Relaxed structures from a DFT study of Si substituting for Ni at the metastable form of the coincidence interface of Si-terminated NiSi2(111) with N-terminated TiN(111)

They can include metastable forms and reference structures, such as a clean host or a free molecule. Learned potentials proposed many of the starting structures, and made any amorphous part.

A periodic cell (N48Ni35Si73Ti36), relaxed in r2SCAN with the first 45 atoms held:
192
Lattice="9.52 3.2978 0 -7.616 6.5957 0 -0.0978 -0.2688 24.8727" pbc="T T T"
Ti 0.23 1.734 19.207
Ti 2.212 3.739 19.192
Ti -0.53 4.455 19.18
Ti 3.134 1.023 19.334
Ti -2.58 2.3 19.33
Ti -3.425 4.989 19.309
Ti -6.394 5.539 19.324
Ti 4.136 5.991 19.331
Ti 1.374 6.605 19.339
Ti 7.956 2.834 19.395
Ti 5.018 3.283 19.395
Ti -1.523 7.114 19.366
N 4.733 1.567 20.428
N 1.815 2.122 20.371
N -0.968 2.896 20.363
N 6.617 3.94 20.432
N 1.079 4.915 20.362
N 0.097 7.712 20.428
N 0.018 0.171 20.532
N 3.673 4.339 20.528
N -1.768 5.422 20.497
N -3.869 3.402 20.581
N -4.79 5.954 20.581
N 2.978 7.175 20.591
Si -5.063 4.414 21.464
Si 0.92 1.249 21.676
Si -1.271 4.122 21.666
Si 2.285 4.577 21.665
Si 6.45 4.294 22.107
Si 0.495 7.688 22.103
Si -3.096 7.839 22.106
Ni -3.22 3.271 22.644
Ni -4.995 6.576 22.648
Ni 2.54 6.683 22.647
Ni 0.652 3.313 22.863
Ni 8.339 3.252 22.881
Ni 4.474 3.402 22.885
Ni -1.339 6.583 22.905
Si -1.232 2.18 23.397
Si 2.574 2.246 23.407
Si 0.606 5.511 23.41
Si 6.363 2.216 23.459
Si -3.17 5.428 23.485
Si 4.391 5.565 23.486
Si 2.633 8.836 23.491
Si -3.102 3.586 0.073
Si -4.939 6.873 0.074
Si 2.654 6.938 0.074
Si 0.747 3.602 0.197
Si 8.414 3.603 0.211
Si 4.522 3.652 0.214
Si -1.19 6.853 0.227
Ni -1.2 2.516 0.913
Ni 2.661 2.46 0.926
Ni 6.452 2.505 0.918
Ni 0.777 5.833 0.917
Ni -3.094 5.757 0.977
Ni 4.524 5.85 0.974
Ni 2.698 9.1 0.981
Si 0.732 1.417 1.675
Si -1.146 4.708 1.667
Si 2.643 4.689 1.67
Si 6.433 4.718 1.679
Si -3.064 7.976 1.699
Si 0.762 8.016 1.687
Si -4.97 4.707 1.775
Si -1.181 2.526 3.235
Si 2.647 2.501 3.247
Si 0.753 5.832 3.234
Si 6.446 2.518 3.251
Si -3.089 5.801 3.279
Si 4.541 5.84 3.274
Si 2.666 9.11 3.281
Ni 0.719 1.432 3.991
Ni -1.147 4.736 3.976
Ni 2.64 4.703 3.984
Ni 6.44 4.722 3.995
Ni -3.07 7.999 4.036
Ni 0.743 8.024 4.011
Ni -4.97 4.718 4.128
Si -3.033 3.617 4.809
Si 0.734 3.623 4.784
Si 4.547 3.621 4.777
Si 8.342 3.632 4.791
Si -5.006 6.939 4.832
Si -1.156 6.919 4.795
Si 2.629 6.897 4.808
Si 2.639 4.721 6.329
Si 6.44 4.728 6.341
Si -1.149 4.755 6.323
Si 0.743 8.026 6.345
Si 0.699 1.452 6.35
Si -4.977 4.735 6.434
Si -3.092 8.031 6.372
Ni -2.998 3.624 7.097
Ni 4.535 3.634 7.061
Ni 8.318 3.628 7.082
Ni 0.728 3.662 7.066
Ni -1.153 6.945 7.1
Ni 2.629 6.888 7.111
Ni -5.029 6.969 7.144
Si -3.087 5.869 7.848
Si 6.402 2.553 7.903
Si 4.57 5.82 7.879
Si 2.591 9.084 7.91
Si 2.641 2.617 7.954
Si 0.704 5.834 7.955
Si -1.044 2.471 8.15
Si -3.02 3.737 9.422
Si 8.273 3.479 9.465
Si 4.502 3.702 9.515
Si 0.773 3.758 9.453
Si 2.505 6.817 9.532
Si -1.284 7.029 9.495
Si -5.217 7.157 9.548
Ni 4.604 5.885 10.128
Ni -3.213 6.047 10.066
Ni 0.213 1.709 10.178
Ni 6.37 2.568 10.152
Ni 2.622 2.742 10.239
Ni 0.476 5.847 10.223
Ni 2.502 9.021 10.19
Si -4.96 4.792 10.519
Si 4.499 1.592 11.212
Si 0.445 7.922 11.242
Si -1.456 2.783 11.303
Si 6.413 4.378 11.441
Si -1.531 5.168 11.351
Si 2.256 3.847 12.194
Si 0.452 1.587 12.293
Si -6.264 5.495 12.338
Si 4.234 6.1 12.273
N 4.697 1.636 12.992
N 0.132 7.751 13.004
N 0.188 0.046 13.133
N 1.85 2.282 13.137
N -0.854 2.61 13.077
N 6.617 3.906 13.138
N 3.706 4.521 13.054
N 1.089 4.851 13.12
N -1.855 5.441 13.065
N 3.005 7.194 13.098
N -3.911 3.246 13.256
N -4.864 6.026 13.259
Ti -0.259 6.043 14.121
Ti -3.168 6.578 14.139
Ti 6.358 2.157 14.171
Ti 3.562 2.705 14.334
Ti -2.261 3.826 14.263
Ti -1.338 1.054 14.355
Ti 0.6 3.355 14.402
Ti 5.403 4.888 14.393
Ti 2.514 5.542 14.439
Ti 1.542 8.25 14.369
Ti 1.659 0.59 14.53
Ti -5.014 4.417 14.505
N -0.644 4.432 15.511
N -1.559 7.138 15.453
N 3.254 1.092 15.576
N 0.295 1.66 15.587
N -2.548 2.185 15.565
N 7.91 2.742 15.553
N 5.088 3.256 15.564
N 2.242 3.847 15.569
N -3.434 4.954 15.561
N -6.35 5.515 15.642
N 4.121 6.036 15.639
N 1.252 6.632 15.556
Ti -1.889 5.506 16.73
Ti 0.002 0.009 16.837
Ti 4.769 1.633 16.807
Ti 1.925 2.208 16.809
Ti -0.955 2.74 16.786
Ti -3.817 3.276 16.837
Ti 6.641 3.834 16.832
Ti 3.815 4.409 16.839
Ti 0.952 4.989 16.776
Ti -4.699 6.042 16.835
Ti 0.035 7.718 16.801
Ti 2.864 7.186 16.862
N 1.585 0.546 18.038
N 0.634 3.317 17.965
N -2.216 3.885 18.013
N 2.56 5.502 18.036
N -0.28 6.102 18.035
N -1.325 1.119 18.054
N 6.356 2.199 18.113
N 3.53 2.698 18.053
N -5.061 4.408 18.086
N 5.388 4.927 18.092
N -3.123 6.599 18.072
N 1.576 8.276 18.092

A periodic cell (N48Ni35Si73Ti36), relaxed in r2SCAN with the first 45 atoms held:
192
Lattice="9.52 3.2978 0 -7.616 6.5957 0 -0.0978 -0.2688 24.8727" pbc="T T T"
Ti 0.23 1.734 19.207
Ti 2.212 3.739 19.192
Ti -0.53 4.455 19.18
Ti 3.134 1.023 19.334
Ti -2.58 2.3 19.33
Ti -3.425 4.989 19.309
Ti -6.394 5.539 19.324
Ti 4.136 5.991 19.331
Ti 1.374 6.605 19.339
Ti 7.956 2.834 19.395
Ti 5.018 3.283 19.395
Ti -1.523 7.114 19.366
N 4.733 1.567 20.428
N 1.815 2.122 20.371
N -0.968 2.896 20.363
N 6.617 3.94 20.432
N 1.079 4.915 20.362
N 0.097 7.712 20.428
N 0.018 0.171 20.532
N 3.673 4.339 20.528
N -1.768 5.422 20.497
N -3.869 3.402 20.581
N -4.79 5.954 20.581
N 2.978 7.175 20.591
Si -5.063 4.414 21.464
Si 0.92 1.249 21.676
Si -1.271 4.122 21.666
Si 2.285 4.577 21.665
Si 6.45 4.294 22.107
Si 0.495 7.688 22.103
Si -3.096 7.839 22.106
Ni -3.22 3.271 22.644
Ni -4.995 6.576 22.648
Ni 2.54 6.683 22.647
Ni 0.652 3.313 22.863
Ni 8.339 3.252 22.881
Ni 4.474 3.402 22.885
Ni -1.339 6.583 22.905
Si -1.232 2.18 23.397
Si 2.574 2.246 23.407
Si 0.606 5.511 23.41
Si 6.363 2.216 23.459
Si -3.17 5.428 23.485
Si 4.391 5.565 23.486
Si 2.633 8.836 23.491
Si -3.11 3.585 0.071
Si -4.946 6.871 0.073
Si 2.647 6.937 0.074
Si 0.738 3.607 0.196
Si 4.512 3.65 0.213
Si 8.405 3.606 0.208
Si -1.196 6.853 0.226
Ni -1.21 2.517 0.91
Ni 2.65 2.458 0.923
Ni 6.446 2.508 0.916
Ni 0.768 5.837 0.927
Ni -3.099 5.756 0.975
Ni 4.517 5.844 0.979
Ni 2.685 9.103 0.972
Si 0.721 1.417 1.674
Si -1.156 4.705 1.669
Si 2.631 4.687 1.674
Si 6.426 4.716 1.682
Si -3.071 7.978 1.688
Si 0.751 8.021 1.691
Si -4.984 4.707 1.757
Si -1.198 2.523 3.231
Si 2.629 2.5 3.241
Si 6.431 2.522 3.246
Si 0.731 5.835 3.242
Si -3.105 5.8 3.271
Si 4.518 5.836 3.275
Si 2.641 9.115 3.268
Ni 0.701 1.431 3.993
Ni -1.17 4.726 3.986
Ni 2.614 4.697 3.995
Ni 6.426 4.722 4.009
Ni -3.082 8.002 4.017
Ni 0.724 8.036 4.021
Ni -5.003 4.724 4.093
Si -3.078 3.625 4.782
Si 0.709 3.616 4.788
Si 4.525 3.616 4.771
Si 8.326 3.634 4.8
Si -5.012 6.936 4.798
Si -1.174 6.918 4.781
Si 2.609 6.899 4.799
Si 0.681 1.442 6.344
Si -1.195 4.737 6.325
Si 2.599 4.709 6.339
Si 6.408 4.74 6.345
Si -3.098 8.033 6.348
Si -5.027 4.734 6.396
Si 0.706 8.035 6.354
Ni 0.673 3.628 7.092
Ni 4.515 3.632 7.058
Ni -3.098 3.652 7.072
Ni 8.302 3.653 7.114
Ni -1.178 6.926 7.081
Ni 2.59 6.882 7.096
Ni -5.037 6.971 7.1
Si -3.092 5.859 7.837
Si -1.23 2.545 7.935
Si 6.382 2.528 7.904
Si 2.622 2.616 7.915
Si 4.523 5.809 7.891
Si 2.58 9.079 7.855
Si 0.686 5.821 7.961
Si -4.944 7.064 9.417
Si 8.224 3.589 9.49
Si -3.027 3.715 9.451
Si 0.629 3.697 9.454
Si 4.55 3.662 9.54
Si 2.549 6.794 9.503
Si -1.219 6.939 9.499
Ni 6.398 2.478 10.145
Ni 4.627 5.844 10.146
Ni -3.142 5.962 10.08
Ni 2.556 9.038 10.122
Ni -1.317 2.544 10.227
Ni 2.608 2.7 10.194
Ni 0.578 5.81 10.234
Si 0.685 1.413 10.35
Si -4.949 4.757 10.54
Si 4.537 1.555 11.21
Si 6.507 4.444 11.315
Si -1.429 4.976 11.277
Si 0.443 7.877 11.265
Si 2.244 3.826 12.202
Si -6.293 5.53 12.331
Si 4.218 6.101 12.277
Si 0.322 1.671 12.478
N 4.698 1.63 12.983
N 3.697 4.52 13.041
N -1.81 5.368 12.983
N 0.133 7.745 13.016
N 6.639 3.951 13.052
N 1.095 4.849 13.14
N 2.993 7.21 13.09
N 0.157 0.049 13.176
N 1.837 2.299 13.187
N -0.845 2.644 13.249
N -3.924 3.252 13.248
N -4.88 6.039 13.249
Ti 6.344 2.163 14.145
Ti -0.267 6.04 14.109
Ti -3.154 6.562 14.111
Ti -2.242 3.797 14.183
Ti 3.56 2.701 14.336
Ti -1.387 1.055 14.366
Ti 5.404 4.874 14.366
Ti 2.515 5.549 14.439
Ti 1.537 8.258 14.382
Ti 1.666 0.591 14.543
Ti 0.617 3.377 14.473
Ti -5.018 4.423 14.496
N -1.56 7.136 15.43
N -0.652 4.439 15.52
N -3.43 4.95 15.539
N 3.263 1.084 15.574
N 0.306 1.653 15.623
N -2.556 2.191 15.565
N 7.907 2.739 15.563
N 5.094 3.257 15.555
N 2.262 3.853 15.591
N -6.35 5.513 15.645
N 4.124 6.04 15.633
N 1.254 6.63 15.561
Ti -1.894 5.505 16.722
Ti 4.777 1.632 16.792
Ti 1.939 2.209 16.83
Ti -0.958 2.741 16.797
Ti -3.81 3.276 16.825
Ti 6.644 3.829 16.834
Ti 3.823 4.413 16.835
Ti 0.963 4.997 16.795
Ti -4.702 6.042 16.838
Ti 0.028 7.711 16.797
Ti 0.01 0.004 16.852
Ti 2.871 7.187 16.864
N 1.587 0.547 18.042
N 0.635 3.317 17.969
N -2.218 3.889 18.013
N 2.568 5.502 18.04
N -0.284 6.101 18.036
N -1.327 1.117 18.056
N 6.357 2.198 18.115
N 3.54 2.699 18.055
N -5.058 4.407 18.084
N 5.393 4.93 18.089
N -3.122 6.6 18.068
N 1.575 8.271 18.091

A periodic cell (N48Ni35Si73Ti36), relaxed in r2SCAN with the first 45 atoms held:
192
Lattice="9.52 3.2978 0 -7.616 6.5957 0 -0.0978 -0.2688 24.8727" pbc="T T T"
Ti 0.23 1.734 19.207
Ti 2.212 3.739 19.192
Ti -0.53 4.455 19.18
Ti 3.134 1.023 19.334
Ti -2.58 2.3 19.33
Ti -3.425 4.989 19.309
Ti -6.394 5.539 19.324
Ti 4.136 5.991 19.331
Ti 1.374 6.605 19.339
Ti 7.956 2.834 19.395
Ti 5.018 3.283 19.395
Ti -1.523 7.114 19.366
N 4.733 1.567 20.428
N 1.815 2.122 20.371
N -0.968 2.896 20.363
N 6.617 3.94 20.432
N 1.079 4.915 20.362
N 0.097 7.712 20.428
N 0.018 0.171 20.532
N 3.673 4.339 20.528
N -1.768 5.422 20.497
N -3.869 3.402 20.581
N -4.79 5.954 20.581
N 2.978 7.175 20.591
Si -5.063 4.414 21.464
Si 0.92 1.249 21.676
Si -1.271 4.122 21.666
Si 2.285 4.577 21.665
Si 6.45 4.294 22.107
Si 0.495 7.688 22.103
Si -3.096 7.839 22.106
Ni -3.22 3.271 22.644
Ni -4.995 6.576 22.648
Ni 2.54 6.683 22.647
Ni 0.652 3.313 22.863
Ni 8.339 3.252 22.881
Ni 4.474 3.402 22.885
Ni -1.339 6.583 22.905
Si -1.232 2.18 23.397
Si 2.574 2.246 23.407
Si 0.606 5.511 23.41
Si 6.363 2.216 23.459
Si -3.17 5.428 23.485
Si 4.391 5.565 23.486
Si 2.633 8.836 23.491
Si -3.086 3.584 0.075
Si -4.919 6.869 0.075
Si 2.672 6.945 0.082
Si 0.766 3.606 0.199
Si 4.537 3.65 0.216
Si 8.436 3.607 0.213
Si -1.163 6.856 0.229
Ni -1.178 2.518 0.915
Ni 2.676 2.454 0.925
Ni 6.473 2.511 0.917
Ni 0.8 5.838 0.932
Ni -3.061 5.756 0.979
Ni 4.542 5.843 0.982
Ni 2.721 9.114 0.991
Si 0.751 1.428 1.704
Si -1.118 4.704 1.684
Si 2.661 4.681 1.685
Si 6.46 4.72 1.689
Si -3.041 7.98 1.691
Si 0.785 8.027 1.693
Si -4.944 4.707 1.763
Si -1.145 2.529 3.243
Si 2.679 2.501 3.248
Si 6.487 2.531 3.252
Si -3.041 5.804 3.28
Si 0.787 5.84 3.253
Si 4.57 5.835 3.283
Si 2.705 9.132 3.294
Ni 0.755 1.46 4.047
Ni -1.105 4.725 4.005
Ni 2.666 4.688 4.006
Ni 6.481 4.731 4.015
Ni -3.026 8.01 4.018
Ni 0.785 8.051 4.016
Ni -4.926 4.722 4.099
Si -3.006 3.626 4.82
Si 4.589 3.622 4.785
Si 8.384 3.645 4.83
Si -4.95 6.94 4.81
Si -1.108 6.927 4.778
Si 2.67 6.902 4.787
Si 0.771 3.64 4.877
Si 0.76 1.485 6.418
Si -4.925 4.741 6.407
Si -1.102 4.746 6.356
Si 2.688 4.709 6.357
Si 6.505 4.742 6.361
Si -3.025 8.045 6.353
Si 0.796 8.046 6.359
Ni -2.987 3.642 7.122
Ni 4.62 3.636 7.068
Ni 8.384 3.671 7.14
Ni -1.104 6.949 7.051
Ni 2.691 6.897 7.052
Ni -4.955 6.967 7.103
Ni 0.769 3.696 7.24
Si -3.021 5.882 7.838
Si 6.494 2.527 7.925
Si 2.734 2.589 7.949
Si 4.607 5.811 7.888
Si 2.67 9.091 7.894
Si -1.098 2.526 8.09
Si 0.746 5.867 8.101
Si 4.694 3.6 9.529
Si -2.98 3.674 9.466
Si 2.639 6.703 9.451
Si -1.132 6.86 9.457
Si -5.003 7.052 9.482
Si 0.794 3.599 9.64
Si 8.349 3.622 9.581
Ni -3.121 5.966 10.068
Ni 0.728 1.374 10.231
Ni 6.537 2.388 10.168
Ni 2.822 2.647 10.2
Ni 4.688 5.779 10.159
Ni 2.517 8.833 10.152
Ni -1.323 2.574 10.417
Si -4.909 4.724 10.526
Si 4.613 1.529 11.228
Si 0.542 5.425 11.192
Si 6.53 4.378 11.32
Si 0.55 7.836 11.312
Si -1.727 4.907 11.434
Si 2.42 3.663 12.146
Si 0.248 1.688 12.277
Si -6.299 5.542 12.298
Si 4.239 6.09 12.277
N 1.14 4.838 12.812
N 4.713 1.622 13.008
N 0.144 0.075 13.114
N 1.811 2.264 13.131
N 6.643 3.929 13.062
N 3.739 4.494 13.063
N -1.907 5.388 13.111
N 3.001 7.202 13.074
N 0.125 7.726 13.053
N -0.865 2.653 13.228
N -4.886 6.031 13.235
N -3.92 3.245 13.259
Ti 6.347 2.161 14.147
Ti -3.194 6.571 14.14
Ti -2.252 3.771 14.232
Ti -0.319 6.073 14.22
Ti -1.346 1.056 14.352
Ti 3.547 2.708 14.367
Ti 0.601 3.363 14.39
Ti 5.413 4.863 14.363
Ti 2.498 5.549 14.387
Ti 1.545 8.264 14.373
Ti 1.642 0.614 14.479
Ti -5.038 4.418 14.495
N 2.241 3.859 15.55
N -0.653 4.427 15.523
N -1.574 7.14 15.462
N 3.24 1.084 15.572
N 0.303 1.672 15.594
N -2.56 2.182 15.57
N 7.909 2.741 15.562
N 5.093 3.253 15.56
N -3.453 4.946 15.558
N -6.36 5.522 15.629
N 4.103 6.033 15.619
N 1.252 6.631 15.554
Ti -1.908 5.494 16.735
Ti 0.011 0.006 16.841
Ti 4.776 1.627 16.801
Ti 1.928 2.219 16.803
Ti -0.961 2.752 16.782
Ti -3.83 3.276 16.836
Ti 6.64 3.835 16.836
Ti 3.806 4.415 16.816
Ti 0.962 4.982 16.772
Ti -4.729 6.051 16.832
Ti 2.848 7.181 16.847
Ti 0.029 7.712 16.799
N 1.581 0.557 18.038
N 3.532 2.699 18.049
N 0.634 3.318 17.964
N -2.227 3.881 18.015
N 2.559 5.502 18.033
N -0.283 6.096 18.027
N -1.325 1.12 18.051
N 6.354 2.196 18.115
N -5.072 4.407 18.077
N 5.385 4.925 18.088
N -3.13 6.597 18.068
N 1.574 8.279 18.089

A periodic cell (N48Ni35Si73Ti36), relaxed in r2SCAN with the first 45 atoms held:
192
Lattice="9.52 3.2978 0 -7.616 6.5957 0 -0.0978 -0.2688 24.8727" pbc="T T T"
Ti 0.23 1.734 19.207
Ti 2.212 3.739 19.192
Ti -0.53 4.455 19.18
Ti 3.134 1.023 19.334
Ti -2.58 2.3 19.33
Ti -3.425 4.989 19.309
Ti -6.394 5.539 19.324
Ti 4.136 5.991 19.331
Ti 1.374 6.605 19.339
Ti 7.956 2.834 19.395
Ti 5.018 3.283 19.395
Ti -1.523 7.114 19.366
N 4.733 1.567 20.428
N 1.815 2.122 20.371
N -0.968 2.896 20.363
N 6.617 3.94 20.432
N 1.079 4.915 20.362
N 0.097 7.712 20.428
N 0.018 0.171 20.532
N 3.673 4.339 20.528
N -1.768 5.422 20.497
N -3.869 3.402 20.581
N -4.79 5.954 20.581
N 2.978 7.175 20.591
Si -5.063 4.414 21.464
Si 0.92 1.249 21.676
Si -1.271 4.122 21.666
Si 2.285 4.577 21.665
Si 6.45 4.294 22.107
Si 0.495 7.688 22.103
Si -3.096 7.839 22.106
Ni -3.22 3.271 22.644
Ni -4.995 6.576 22.648
Ni 2.54 6.683 22.647
Ni 0.652 3.313 22.863
Ni 8.339 3.252 22.881
Ni 4.474 3.402 22.885
Ni -1.339 6.583 22.905
Si -1.232 2.18 23.397
Si 2.574 2.246 23.407
Si 0.606 5.511 23.41
Si 6.363 2.216 23.459
Si -3.17 5.428 23.485
Si 4.391 5.565 23.486
Si 2.633 8.836 23.491
Si -3.097 3.555 0.07
Si -4.93 6.838 0.076
Si 2.659 6.906 0.075
Si 0.754 3.57 0.198
Si 4.53 3.611 0.213
Si 8.425 3.569 0.211
Si -1.179 6.817 0.227
Ni 2.67 2.418 0.922
Ni -1.194 2.48 0.913
Ni 6.467 2.47 0.914
Ni 0.784 5.798 0.928
Ni -3.081 5.715 0.978
Ni 4.532 5.802 0.974
Ni 2.707 9.061 0.979
Si 0.74 1.377 1.674
Si 2.649 4.644 1.678
Si -1.136 4.664 1.68
Si 6.446 4.675 1.685
Si -3.049 7.934 1.688
Si 0.772 7.978 1.697
Si -4.96 4.656 1.763
Si 2.664 2.432 3.242
Si -1.169 2.456 3.236
Si 6.469 2.454 3.247
Si 0.762 5.768 3.248
Si -3.07 5.725 3.276
Si 4.55 5.761 3.272
Si 2.679 9.042 3.278
Ni 0.734 1.364 3.989
Ni 2.646 4.624 3.996
Ni 6.459 4.649 4.012
Ni -1.134 4.653 4.004
Ni -3.042 7.928 4.013
Ni 0.76 7.966 4.033
Ni -4.962 4.634 4.104
Si -3.034 3.542 4.811
Si 0.749 3.537 4.815
Si 4.561 3.539 4.772
Si 8.366 3.564 4.81
Si -1.133 6.843 4.798
Si 2.645 6.817 4.813
Si -4.974 6.856 4.782
Si 0.728 1.335 6.341
Si 2.651 4.615 6.34
Si -3.026 7.921 6.34
Si -4.965 4.609 6.409
Si -1.131 4.634 6.351
Si 6.473 4.64 6.35
Si 0.763 7.937 6.368
Ni -3.018 3.533 7.117
Ni 0.747 3.52 7.131
Ni 4.578 3.529 7.058
Ni 8.362 3.554 7.121
Ni -4.976 6.835 7.066
Ni -1.112 6.821 7.105
Ni 2.639 6.772 7.118
Si -3.038 5.755 7.846
Si 6.482 2.431 7.91
Si 2.692 2.458 7.872
Si 4.575 5.718 7.893
Si 2.622 8.977 7.877
Si -1.155 2.408 8.033
Si 0.745 5.705 7.998
Si 4.657 3.602 9.446
Si -5.063 6.865 9.398
Si -2.985 3.637 9.496
Si 0.552 3.578 9.507
Si 2.577 6.659 9.545
Si -1.165 6.846 9.508
Si 8.333 3.547 9.6
Ni 6.443 2.409 10.149
Ni -3.141 5.917 10.086
Ni 2.551 8.858 10.144
Ni 0.806 1.4 10.232
Ni 4.664 5.741 10.159
Ni 0.611 5.683 10.288
Ni -1.319 2.497 10.378
Si 2.704 2.613 10.386
Si -4.923 4.655 10.553
Si 6.512 4.383 11.325
Si -1.448 4.944 11.31
Si 0.491 7.816 11.261
Si -2.926 7.997 11.267
Si 0.256 1.718 12.285
Si 2.169 3.979 12.262
Si -6.296 5.559 12.305
Si 4.216 6.117 12.287
N 4.727 1.619 13.017
N -1.819 5.379 13.002
N 0.133 7.739 13.015
N 0.151 0.1 13.107
N 1.791 2.359 13.1
N 6.63 3.941 13.062
N 3.674 4.552 13.055
N 2.992 7.229 13.095
N -0.863 2.663 13.239
N 1.05 4.922 13.211
N -4.881 6.053 13.228
N -3.925 3.261 13.255
Ti -0.289 6.064 14.144
Ti -3.179 6.566 14.14
Ti 6.349 2.179 14.158
Ti -2.25 3.802 14.191
Ti -1.359 1.075 14.348
Ti 3.542 2.714 14.312
Ti 5.409 4.883 14.37
Ti 1.539 8.279 14.367
Ti 1.641 0.626 14.484
Ti 0.589 3.361 14.458
Ti -5.03 4.441 14.492
Ti 2.513 5.581 14.477
N 5.082 3.264 15.546
N -0.656 4.444 15.532
N -3.437 4.959 15.544
N -1.568 7.149 15.452
N 3.246 1.1 15.556
N 0.301 1.664 15.608
N -2.56 2.195 15.562
N 7.909 2.752 15.558
N 2.254 3.863 15.585
N -6.354 5.538 15.63
N 4.125 6.055 15.639
N 1.248 6.652 15.572
Ti -1.903 5.511 16.735
Ti 0.008 0.017 16.837
Ti 4.774 1.642 16.783
Ti 1.936 2.217 16.814
Ti -0.965 2.745 16.796
Ti -3.818 3.292 16.827
Ti 6.644 3.836 16.828
Ti 3.822 4.418 16.834
Ti 0.959 5.001 16.799
Ti -4.712 6.06 16.822
Ti 0.029 7.723 16.808
Ti 2.865 7.204 16.867
N 1.584 0.554 18.037
N 0.635 3.317 17.966
N -2.219 3.892 18.016
N 2.568 5.51 18.039
N -0.286 6.107 18.038
N -1.328 1.119 18.056
N 6.351 2.204 18.113
N 3.534 2.704 18.05
N -5.06 4.419 18.082
N 5.393 4.933 18.088
N -3.13 6.605 18.065
N 1.574 8.282 18.092
